Relaxed structures from a DFT study of the (021) twin boundary in monoclinic HfO2

They can include metastable forms and reference structures, such as a clean host or a free molecule. Learned potentials proposed many of the starting structures, and made any amorphous part.

One form of the boundary (52 Hf and 104 O atoms), relaxed in r2SCAN:
156
Lattice="5.1134 0 0 1.7426 11.6601 0 -0.859 -4.6882 30.531" pbc="T T T"
O 3.248 2.771 0.01
O 0.933 3.796 0.049
O 0.494 1.11 0.413
Hf 2.965 10.8 0.698
Hf 4.33 4.554 0.867
O 3.164 6.487 1.039
O 2.796 0.498 1.288
Hf 1.683 2.408 1.467
Hf 4.735 7.869 1.621
O 5.509 5.881 1.833
O 5.081 3.156 2.331
O 2.766 4.166 2.3
O 4.105 9.789 2.368
O 1.768 10.838 2.363
O 1.335 8.105 2.726
Hf 2.105 6.083 2.942
Hf 3.434 -0.106 3.278
O 3.681 7.361 3.424
O 2.332 1.828 3.465
Hf 2.503 9.406 3.737
Hf 3.927 3.169 3.983
O 4.651 1.209 4.246
O 0.979 6.182 4.625
O 1.874 -0.461 4.672
O 3.253 5.083 4.657
O 6.008 10.176 4.817
O 0.529 3.413 5.079
Hf 1.251 1.44 5.392
Hf 4.334 6.884 5.402
O 3.457 8.741 5.38
O 2.774 2.817 6.086
Hf 1.714 4.748 6.082
Hf 4.631 10.017 6.375
O 5.048 5.43 6.736
O 5.435 8.073 6.807
O 2.727 6.578 6.93
O 4.986 1.338 6.973
O 2.276 0.368 7.061
O 2.997 9.537 7.692
Hf 0.532 -0.223 8.107
Hf 3.403 2.262 8.1
O 2.297 4.298 8.147
Hf 3.952 5.592 8.329
Hf 1.732 8.1 8.317
O 5.732 10.15 8.266
O 4.667 3.692 8.756
O 5.703 6.187 9.361
O 4.415 0.751 9.507
O 3.301 7.163 9.451
O 1.999 2.227 9.614
O 1.629 -0.39 9.702
Hf 1.198 4.17 10.048
Hf 3.409 -1.079 10.337
O 6.204 8.653 10.312
Hf 0.91 1.04 11.049
Hf 4.693 7.274 11.018
O 5.165 2.892 11.078
O 3.959 9.246 11.326
O 2.595 4.329 11.585
O 5.309 5.364 11.746
O -0.174 -0.749 11.771
O 2.669 0.344 11.829
O 2.982 7.055 12.179
Hf 2.261 9.016 12.442
Hf 4.182 3.557 12.704
O 5.762 7.696 12.914
O 0.256 1.5 13.053
Hf 1.766 5.727 13.107
Hf 3.778 0.248 13.517
O 3.021 2.262 13.738
O 3.453 4.997 14.021
O 4.455 -1.648 14.144
O 0.682 3.936 14.067
O 3.402 9.042 14.098
O 2.084 0.035 14.642
Hf 1.307 2.006 14.852
Hf 5.117 8.251 14.914
O 1.129 6.361 15.036
O 4.868 0.611 15.495
Hf 0.88 -1.28 15.617
Hf 4.69 4.966 15.679
O 3.913 6.937 15.889
O 2.595 -2.07 16.433
O 1.542 8.62 16.387
O 2.544 1.975 16.51
O 5.315 3.035 16.464
O 2.976 4.71 16.793
Hf 2.219 6.724 17.014
Hf 4.231 1.245 17.424
O 5.741 5.471 17.478
O 0.235 -0.725 17.617
Hf 1.815 3.415 17.827
Hf 3.736 -2.044 18.089
O 3.015 -0.083 18.352
O 3.328 6.628 18.702
O 0.688 1.608 18.785
O 1.057 7.721 18.76
O 3.402 2.643 18.946
O 2.038 -2.274 19.205
Hf 1.304 -0.302 19.513
O 0.832 4.079 19.453
Hf 5.087 5.932 19.482
O -0.207 -1.682 20.219
Hf 2.588 8.051 20.194
Hf 4.799 2.802 20.483
O 4.368 7.362 20.829
O 3.998 4.745 20.917
O 1.582 6.221 21.025
O 2.696 -0.192 21.08
O 0.294 0.785 21.17
O 1.33 3.28 21.775
Hf 4.266 -1.128 22.214
Hf 2.045 1.379 22.202
O 0.266 -3.178 22.265
O 3.7 2.674 22.384
Hf 2.594 4.71 22.431
Hf 5.465 7.195 22.424
O 3 -2.565 22.839
O 3.721 6.604 23.47
O 3.27 0.394 23.601
O 1.011 5.634 23.558
O 0.562 -1.101 23.724
O 0.949 1.541 23.795
Hf 1.366 -3.045 24.156
Hf 4.283 2.223 24.449
O 3.223 4.155 24.445
Hf 1.663 0.088 25.129
Hf 4.746 5.532 25.139
O 2.54 -1.77 25.151
O 5.468 3.559 25.452
O -0.011 -3.204 25.714
O 5.019 0.79 25.906
O 2.744 1.888 25.874
O 4.123 7.433 25.859
O 1.346 5.762 26.285
Hf 2.07 3.803 26.548
Hf 3.494 -2.434 26.794
O 2.316 -0.39 27.107
O 3.665 5.144 27.066
Hf 2.563 7.077 27.253
Hf 3.892 0.888 27.589
O 4.662 -1.133 27.805
O 4.229 -3.866 28.168
O 1.892 -2.817 28.163
O 3.231 2.806 28.231
O 0.916 3.816 28.2
O 0.488 1.091 28.698
Hf 1.262 -0.897 28.91
Hf 4.314 4.564 29.064
O 3.201 6.474 29.243
O 2.833 0.485 29.492
Hf 1.667 2.418 29.664
Hf 3.032 -3.828 29.833
O 5.503 5.862 30.118
O 5.064 3.176 30.482
O 2.749 4.201 30.521

One form of the boundary (52 Hf and 104 O atoms), relaxed in r2SCAN:
156
Lattice="5.1134 0 0 1.7426 11.6601 0 1.2479 4.7889 30.5725" pbc="T T T"
O 1.559 8.7 0.209
Hf 5.539 10.597 0.34
Hf 1.733 4.35 0.423
O 2.526 2.385 0.607
O 4.886 0.691 1.13
O 1.107 6.279 1.198
O 3.872 7.316 1.219
O 3.845 11.4 1.182
O 3.432 4.594 1.567
Hf 4.21 2.588 1.752
Hf 2.203 8.07 2.143
O 0.678 3.848 2.228
O 6.188 10.027 2.331
Hf 4.608 5.9 2.561
Hf 2.671 11.342 2.835
O 3.432 9.391 3.06
O 3.057 2.614 3.414
O 5.377 1.591 3.515
O 5.741 7.702 3.51
O 3.023 6.709 3.664
O 4.351 11.56 4.005
Hf 1.339 3.394 4.236
O 5.572 5.247 4.203
Hf 5.139 9.591 4.243
Hf 3.806 1.243 4.89
O 6.693 10.932 4.853
Hf 1.628 6.52 5.199
O 2.52 4.654 5.497
O 2.124 2.072 5.685
O 4.864 3.119 5.728
O 3.776 9.469 5.839
O 6.156 8.507 5.904
O 5.1 5.96 6.582
O 6.194 12.315 6.84
Hf 2.278 10.49 6.907
Hf 4.461 7.879 6.974
Hf 3.675 4.545 7.141
Hf 0.816 2.158 7.2
O 2.73 6.634 7.162
O 3.475 12.022 7.64
O 1.743 3.729 8.06
O 4.203 2.753 8.253
O 3.293 8.948 8.364
O 6.048 10.466 8.493
O 5.604 7.815 8.555
Hf 5.295 12.396 8.856
Hf 2.296 7.182 9.218
O 3.461 5.301 9.331
Hf 4.922 9.297 9.875
O 4.067 11.16 9.889
Hf 1.917 3.939 10.055
O 1.146 5.869 10.285
O 2.531 1.99 10.474
O 6.6 12.514 10.511
O 3.846 7.539 10.675
O 1.572 8.629 10.666
O 5.246 3.63 10.95
Hf 4.513 5.618 11.297
Hf 3.127 11.797 11.534
O 2.982 4.214 11.876
O 4.287 9.8 11.864
Hf 4.077 2.274 11.981
Hf 2.718 8.498 12.348
O 1.973 10.526 12.599
O 4.74 12.217 12.89
O 2.435 13.305 12.876
O 5.688 5.514 12.979
O 3.378 6.565 12.994
O 6.105 8.278 13.424
Hf 5.349 10.271 13.652
Hf 2.299 4.81 13.853
O 3.431 2.897 14.008
O 3.779 8.88 14.247
Hf 4.954 6.948 14.418
Hf 3.602 13.208 14.583
O 1.133 3.512 14.926
O 1.571 6.222 15.237
O 3.872 5.162 15.308
O 6.533 10.227 15.335
O 4.232 11.287 15.264
O 6.971 12.937 15.646
Hf 4.502 3.241 15.989
Hf 3.15 9.501 16.154
O 4.325 7.569 16.326
O 4.673 13.552 16.565
Hf 5.805 11.639 16.72
Hf 2.755 6.178 16.92
O 1.999 8.171 17.148
O 4.726 9.884 17.579
O 2.416 10.935 17.593
O 5.669 3.144 17.697
O 3.364 4.232 17.682
O 6.131 5.923 17.974
Hf 5.386 7.951 18.225
Hf 4.027 14.175 18.592
O 3.817 6.649 18.709
O 5.122 12.235 18.696
Hf 4.977 4.652 19.038
Hf 3.591 10.831 19.276
O 2.858 12.819 19.622
O 6.532 7.82 19.907
O 4.258 8.91 19.897
O 1.504 3.935 20.062
O 5.573 14.459 20.098
O 6.958 10.58 20.288
Hf 6.187 12.51 20.518
O 4.037 5.289 20.684
Hf 3.182 7.152 20.697
O 4.643 11.148 21.241
Hf 5.808 9.267 21.355
Hf 2.809 4.053 21.716
O 2.5 8.634 22.018
O 2.056 5.983 22.08
O 4.811 7.501 22.208
O 3.901 13.696 22.32
O 6.361 12.72 22.512
O 4.629 4.427 22.932
O 5.374 9.815 23.41
Hf 4.429 11.904 23.431
Hf 7.288 14.291 23.373
Hf 3.643 8.57 23.598
O 1.91 4.134 23.732
Hf 5.826 5.959 23.666
O 3.004 10.489 23.99
O 4.328 6.98 24.734
O 1.948 7.942 24.668
O 3.24 13.33 24.844
O 5.98 14.377 24.888
O 5.584 11.795 25.075
Hf 6.476 9.929 25.373
O 1.411 5.517 25.719
Hf 4.298 15.206 25.683
Hf 2.965 6.858 26.33
Hf 6.765 13.055 26.337
O 2.532 11.202 26.37
O 3.753 4.889 26.568
O 5.081 9.74 26.908
O 2.363 8.747 27.062
O 2.727 14.858 27.058
O 5.047 13.835 27.158
O 4.672 7.058 27.512
Hf 5.433 5.107 27.737
Hf 3.496 10.549 28.011
O 1.916 6.422 28.241
O 7.426 12.601 28.344
Hf 5.901 8.379 28.429
Hf 3.894 13.861 28.82
O 4.672 11.855 29.005
O 4.259 5.049 29.39
O 4.232 9.133 29.353
O 6.997 10.17 29.374
O 3.218 15.758 29.442
O 5.578 14.064 29.965
Hf 6.371 12.099 30.15
Hf 2.565 5.852 30.233
O 6.545 7.749 30.363

One form of the boundary (52 Hf and 104 O atoms), relaxed in r2SCAN:
156
Lattice="5.1134 0 0 1.7426 11.6601 0 -0.869 -4.7601 30.4338" pbc="T T T"
O 1.537 8.615 0.037
O 4.31 9.586 0.016
O 3.887 6.919 0.479
Hf 4.655 4.943 0.682
Hf 2.629 10.387 0.879
O 4.876 0.665 1.059
O 1.107 6.305 1.261
Hf 5.078 8.236 1.47
Hf 1.339 2.018 1.618
O 2.114 0.053 1.799
O 0.69 3.918 2.34
O 3.451 4.895 2.323
O 3.397 9.039 2.349
O 6.176 10 2.311
O 3.005 2.235 2.813
Hf 3.788 0.247 2.98
Hf 1.764 5.696 3.199
O 5.722 7.633 3.426
O 0.245 1.575 3.511
Hf 4.25 3.542 3.756
Hf 2.181 8.963 3.985
O 2.979 7.014 4.106
O 2.583 0.175 4.576
O 5.331 5.319 4.576
O 6.683 10.878 4.708
O 2.608 4.358 4.755
O 3.837 9.15 5.174
Hf 4.631 7.184 5.341
Hf 0.934 1.079 5.466
O 5.08 2.964 5.581
O 6.158 8.535 5.983
Hf 5.094 10.439 6.049
Hf 1.343 4.24 6.309
O 2.212 2.343 6.629
O 3.172 6.778 6.838
O 1.839 -0.174 6.851
O 4.501 0.656 6.899
O 5.663 6.134 6.933
O 3.053 9.17 8.116
Hf 0.511 -0.668 8.178
Hf 3.534 2.192 8.182
O 4.979 3.673 8.205
O 2.469 4.353 8.196
Hf 4.084 5.626 8.19
Hf 1.738 7.826 8.178
O 5.639 9.855 8.181
O 4.475 0.617 9.481
O 5.672 6.105 9.454
O 3.197 6.831 9.506
O 1.776 -0.284 9.589
O 2.171 2.279 9.701
Hf 1.31 4.189 10.051
Hf 3.374 -1.233 10.326
O 6.175 8.531 10.357
O 5.066 2.906 10.808
Hf 0.923 1.03 10.932
Hf 4.649 7.172 11.028
O 3.862 9.133 11.216
O 2.598 4.306 11.594
O -0.17 -0.808 11.697
O 2.605 0.178 11.81
O 5.317 5.282 11.792
O 2.982 6.988 12.248
Hf 2.204 8.943 12.398
Hf 4.238 3.503 12.621
O 0.246 1.532 12.895
O 5.729 7.624 12.921
Hf 1.762 5.666 13.145
Hf 3.787 0.211 13.422
O 3.011 2.203 13.599
O 0.687 3.885 14.031
O 3.438 4.863 14.024
O 3.408 9.025 14.037
O 4.445 -1.69 14.087
O 2.114 0.016 14.6
Hf 1.336 1.982 14.774
Hf 5.091 8.212 14.898
O 1.103 6.292 15.063
O 4.884 0.608 15.371
Hf 0.896 -1.312 15.535
Hf 4.651 4.918 15.66
O 3.873 6.884 15.834
O 1.542 8.59 16.347
O 2.579 -2.125 16.396
O 2.549 2.037 16.41
O 5.3 3.015 16.403
O 2.976 4.697 16.835
Hf 2.2 6.689 17.012
Hf 4.225 1.234 17.288
O 0.258 -0.724 17.513
O 5.741 5.368 17.538
Hf 1.749 3.397 17.813
Hf 3.783 -2.043 18.036
O 3.005 -0.088 18.186
O 0.67 1.618 18.642
O 3.382 6.722 18.624
O 6.157 7.708 18.737
O 3.389 2.594 18.839
O 2.125 -2.233 19.217
Hf 1.338 -0.272 19.406
Hf 5.064 5.87 19.502
O 0.921 3.994 19.625
O -0.188 -1.631 20.077
Hf 2.613 8.133 20.108
Hf 4.677 2.711 20.383
O 3.816 4.621 20.733
O 4.211 7.184 20.844
O 2.79 0.069 20.928
O 0.315 0.795 20.98
O 1.512 6.283 20.953
Hf 1.903 1.274 22.243
O 3.518 2.547 22.237
O 1.008 3.227 22.228
O 0.348 -2.955 22.253
O 2.934 -2.27 22.318
Hf 4.249 -0.926 22.256
Hf 2.453 4.708 22.251
Hf 5.476 7.568 22.256
O 0.324 0.765 23.501
O 1.486 6.244 23.535
O 2.815 0.122 23.596
O 4.148 7.074 23.583
O 3.775 4.557 23.805
Hf 4.644 2.659 24.124
Hf 0.894 -3.54 24.385
O -0.171 -1.635 24.451
O 0.907 3.936 24.853
Hf 5.053 5.821 24.968
Hf 1.356 -0.284 25.092
O 2.15 -2.25 25.259
O -0.696 -3.978 25.726
O 3.379 2.542 25.678
O 0.656 1.581 25.858
O 3.404 6.725 25.858
O 3.008 -0.114 26.328
Hf 3.806 -2.063 26.448
Hf 1.737 3.358 26.678
O 5.742 5.325 26.923
O 0.265 -0.733 27.008
Hf 4.223 1.204 27.235
Hf 2.199 6.653 27.454
O 2.982 4.665 27.621
O -0.189 -3.1 28.123
O 2.59 -2.139 28.085
O 2.536 2.005 28.111
O 5.297 2.982 28.094
O 3.873 6.847 28.635
Hf 4.648 4.882 28.816
Hf 0.909 -1.336 28.964
O 4.88 0.595 29.173
O 1.111 6.235 29.374
Hf 3.358 -3.487 29.554
Hf 1.332 1.957 29.752
O 2.1 -0.019 29.954
O 1.677 -2.686 30.418
O 4.45 -1.715 30.397
